Relaxed crystal structures

AgAu5Ga (P4/mmm), relaxed in r2SCAN:
{"group": "P4/mmm", "cell": {"a": 4.175, "c": 7.225}, "sites": [["Ag", "1a", 0, 0, 0], ["Au", "1c", 0.5, 0.5, 0], ["Au", "4i", 0, 0.5, 0.283], ["Ga", "1d", 0.5, 0.5, 0.5]]}

AgAu5Si (P4/mmm), relaxed in r2SCAN:
{"group": "P4/mmm", "cell": {"a": 4.181, "c": 7.03}, "sites": [["Ag", "1a", 0, 0, 0], ["Au", "1c", 0.5, 0.5, 0], ["Au", "4i", 0, 0.5, 0.2918], ["Si", "1d", 0.5, 0.5, 0.5]]}

MgAu5Ga (P4/mmm), relaxed in r2SCAN:
{"group": "P4/mmm", "cell": {"a": 4.231, "c": 7.003}, "sites": [["Mg", "1a", 0, 0, 0], ["Au", "1c", 0.5, 0.5, 0], ["Au", "4i", 0, 0.5, 0.2812], ["Ga", "1d", 0.5, 0.5, 0.5]]}

AgAu5Al (P4/mmm), relaxed in r2SCAN:
{"group": "P4/mmm", "cell": {"a": 4.182, "c": 7.15}, "sites": [["Ag", "1a", 0, 0, 0], ["Au", "1c", 0.5, 0.5, 0], ["Au", "4i", 0, 0.5, 0.287], ["Al", "1d", 0.5, 0.5, 0.5]]}

AgAu5Ge (P4/mmm), relaxed in r2SCAN:
{"group": "P4/mmm", "cell": {"a": 4.286, "c": 6.946}, "sites": [["Ag", "1a", 0, 0, 0], ["Au", "1c", 0.5, 0.5, 0], ["Au", "4i", 0, 0.5, 0.281], ["Ge", "1d", 0.5, 0.5, 0.5]]}
